Relaxed crystal structures

Be2B2O5 (Cc), relaxed in r2SCAN:
{"group": "Cc", "cell": {"a": 4.544, "b": 12.942, "c": 5.142, "beta": 124.01}, "sites": [["Be", "4a", 0.4783, 0.094, 0.485], ["Be", "4a", 0, 0.1942, 0], ["B", "4a", -0.0131, -0.0014, -0.0044], ["B", "4a", 0.0009, 0.8003, 0.005], ["O", "4a", 0.769, 0.0063, 0.6376], ["O", "4a", 0.2101, 0.0887, 0.1172], ["O", "4a", 0.7589, 0.2021, 0.6147], ["O", "4a", 0.1888, 0.8997, 0.0794], ["O", "4a", 0.7797, 0.7812, 0.66]]}

Be2Al2O5 (Pna21), relaxed in r2SCAN:
{"group": "Pna2_1", "cell": {"a": 4.956, "b": 14.718, "c": 4.701}, "sites": [["Be", "4a", 0.6737, 0.1055, 0.998], ["Be", "4a", 0.1925, 0.2023, 1.0074], ["Al", "4a", 0.1784, 0.0095, -0.0082], ["Al", "4a", 0.8392, 0.1945, 0.4936], ["O", "4a", 0.1528, 0.9758, 0.3515], ["O", "4a", 0.3552, 0.1108, 0.9298], ["O", "4a", 0.7225, 0.0942, 0.3374], ["O", "4a", 0.1541, 0.2161, 0.3477], ["O", "4a", 0.8458, 0.2035, 0.875]]}
